Relaxed structures: C2/m TaAs2(20-1) on Im-3m V(100)

4 cells of TaAs2(20-1) on 10 of V(100), with [010] along [02-1]; the film is strained by −2.1% and −2.2% in the plane and +1.1% along its normal. The learned potential PET-MAD placed the film on the substrate, for up to three pairs of terminations. DFT then relaxed up to 6 Å on each side of the interface, with the rest of the substrate held and the rest of the film rigid, and the same atoms of each slab alone.

The interface (48 As, 24 Ta and 80 V atoms), relaxed in r2SCAN+rVV10:
152
Lattice="2.9789 5.9578 0 -11.9155 5.9578 0 0 0 38.4" pbc="T T F"
V -1.492 1.482 7.091
V -7.45 4.461 7.091
V -4.471 4.461 7.091
V -1.492 4.461 7.091
V 1.487 4.461 7.091
V -10.429 7.44 7.091
V -7.45 7.44 7.091
V -4.471 7.44 7.091
V -1.492 7.44 7.091
V -7.45 10.419 7.091
V -2.98 2.973 8.427
V -0.001 2.973 8.427
V -8.937 5.952 8.427
V -5.958 5.952 8.427
V -2.98 5.952 8.427
V -0.001 5.952 8.427
V -8.937 8.931 8.427
V -5.958 8.931 8.427
V -2.98 8.931 8.427
V -8.937 11.91 8.427
V -1.49 1.487 9.925
V -7.448 4.466 9.925
V -4.469 4.466 9.925
V -1.49 4.466 9.925
V 1.489 4.466 9.925
V -10.427 7.445 9.925
V -7.448 7.445 9.925
V -4.469 7.445 9.925
V -1.49 7.445 9.925
V -7.448 10.424 9.925
V -2.979 2.977 11.451
V 0 2.977 11.451
V -8.937 5.956 11.451
V -5.958 5.956 11.451
V -2.979 5.956 11.451
V 0 5.956 11.451
V 2.979 5.956 11.451
V -8.937 8.935 11.451
V -5.958 8.935 11.451
V -2.979 8.935 11.451
V -1.478 1.506 12.934
V -7.46 4.457 12.917
V -4.465 4.464 12.878
V -1.474 4.48 12.893
V -7.458 7.441 12.899
V -4.478 7.425 12.87
V -10.423 7.455 12.906
V -1.465 7.46 12.902
V 1.515 4.496 12.961
V -7.441 10.415 12.951
V -3.025 5.976 14.32
V -5.945 3.012 14.393
V -2.886 3.04 14.414
V -0.005 3.052 14.366
V -8.911 5.864 14.425
V -6.018 5.901 14.366
V 0.024 6.045 14.439
V -8.888 8.967 14.449
V 0.003 0.048 14.499
V -5.988 8.901 14.461
V -10.415 7.489 15.749
V -4.529 7.464 15.732
V -1.528 4.615 15.806
V -1.481 7.552 15.772
V -7.419 4.331 15.931
V -4.43 4.465 15.854
V 1.583 4.716 15.891
V -7.489 7.333 15.892
V -7.491 10.312 16.038
V -1.478 1.667 16.062
V 0.18 3.37 17.18
V -8.956 5.661 17.268
V -5.97 5.857 17.268
V -3.446 6.213 17.337
V -9.201 8.635 17.35
V -2.728 8.775 17.378
V -2.712 3.409 17.529
V -0.809 6.287 17.534
V -11.491 6.437 17.52
V -5.897 8.594 17.453
As 1.27 5.303 18.387
As -7.309 4.177 18.721
As -7.726 10.013 18.879
As -4.065 2.231 19.244
As -0.824 2.432 19.169
As -2.469 5.321 19.335
As -9.399 6.934 19.289
As -6.048 7.088 19.431
Ta -5.037 4.729 20.009
Ta 1.617 3.248 20.052
Ta -3.601 7.711 20.051
Ta -11.807 6.156 20.188
Ta -9.301 4.993 21.108
Ta -2.615 3.45 21.177
Ta -1.151 6.462 21.235
Ta -7.844 7.93 21.211
As -0.168 4.109 21.738
As -1.692 1.103 21.792
As -6.851 5.583 21.757
As -5.374 8.601 21.755
As -5.11 2.876 21.995
As -3.606 5.825 22.019
As -8.791 10.263 22.012
As -10.304 7.316 22.063
As -2.861 3.589 23.893
As -9.572 5.085 23.868
As -1.381 6.573 23.905
As -8.064 8.044 23.903
As -1.095 0.846 24.105
As 0.394 3.824 24.105
As -6.309 5.314 24.105
As -4.819 8.293 24.105
Ta -5.333 2.96 24.724
Ta -3.844 5.939 24.724
Ta -10.546 7.429 24.724
Ta -9.057 10.408 24.724
Ta -2.873 1.736 25.847
Ta -1.384 4.715 25.847
Ta -8.086 6.204 25.847
Ta -6.597 9.183 25.847
As -0.413 2.354 26.463
As -7.115 3.844 26.463
As 1.076 5.333 26.463
As -5.626 6.823 26.463
As -3.853 4.089 26.686
As -10.556 5.579 26.686
As -2.364 7.068 26.686
As -9.066 8.558 26.686
As -3.098 1.846 28.543
As -1.608 4.825 28.543
As -8.311 6.314 28.543
As -6.821 9.293 28.543
As 0.16 2.079 28.783
As -6.542 3.569 28.783
As 1.65 5.058 28.783
As -5.053 6.548 28.783
Ta -4.086 4.203 29.411
Ta -10.789 5.693 29.411
Ta -2.597 7.182 29.411
Ta -9.299 8.672 29.411
Ta -1.612 2.969 30.477
Ta -8.314 4.458 30.477
Ta -0.122 5.948 30.477
Ta -6.825 7.437 30.477
As -0.679 0.64 31.197
As 0.811 3.619 31.197
As -5.892 5.108 31.197
As -4.402 8.087 31.197
As -4.044 2.322 31.386
As -2.555 5.301 31.386
As -9.257 6.79 31.386
As -7.768 9.769 31.386

The strained slab of C2/m TaAs2(20-1) alone (48 As and 24 Ta atoms), relaxed in r2SCAN+rVV10:
72
Lattice="2.9789 5.9578 0 -11.9155 5.9578 0 0 0 25.6" pbc="T T F"
As -4.104 2.331 6.716
As -2.614 5.31 6.716
As -9.317 6.799 6.716
As -7.827 9.778 6.716
As -0.808 2.544 6.792
As -7.51 4.034 6.792
As 0.682 5.523 6.792
As -6.021 7.013 6.792
Ta -5.077 4.679 7.585
Ta -11.779 6.168 7.585
Ta -3.587 7.658 7.585
Ta -10.29 9.147 7.585
Ta -2.614 3.448 8.688
Ta -9.317 4.937 8.688
Ta -1.125 6.426 8.688
Ta -7.827 7.916 8.688
As -1.636 1.097 9.26
As -0.147 4.076 9.26
As -6.849 5.565 9.26
As -5.36 8.544 9.26
As -5.09 2.823 9.527
As -3.6 5.802 9.527
As -10.303 7.291 9.527
As -8.814 10.27 9.527
As -2.847 3.564 11.401
As -9.549 5.054 11.401
As -1.357 6.543 11.401
As -8.06 8.033 11.401
As -1.083 0.822 11.626
As 0.406 3.801 11.626
As -6.297 5.291 11.626
As -4.807 8.27 11.626
Ta -5.321 2.937 12.245
Ta -3.832 5.916 12.245
Ta -10.534 7.406 12.245
Ta -9.045 10.384 12.245
Ta -2.861 1.712 13.368
Ta -1.372 4.691 13.368
Ta -8.074 6.181 13.368
Ta -6.585 9.16 13.368
As -0.401 2.331 13.984
As -7.103 3.821 13.984
As 1.088 5.31 13.984
As -5.614 6.8 13.984
As -3.841 4.066 14.207
As -10.544 5.556 14.207
As -2.352 7.045 14.207
As -9.055 8.534 14.207
As -3.086 1.823 16.064
As -1.596 4.802 16.064
As -8.299 6.291 16.064
As -6.809 9.27 16.064
As 0.172 2.056 16.304
As -6.53 3.546 16.304
As 1.662 5.035 16.304
As -5.041 6.524 16.304
Ta -4.074 4.18 16.932
Ta -10.777 5.67 16.932
Ta -2.585 7.159 16.932
Ta -9.287 8.648 16.932
Ta -1.6 2.946 17.998
Ta -8.302 4.435 17.998
Ta -0.11 5.925 17.998
Ta -6.813 7.414 17.998
As -0.667 0.617 18.718
As 0.823 3.596 18.718
As -5.88 5.085 18.718
As -4.39 8.064 18.718
As -4.032 2.299 18.907
As -2.543 5.278 18.907
As -9.245 6.767 18.907
As -7.756 9.746 18.907
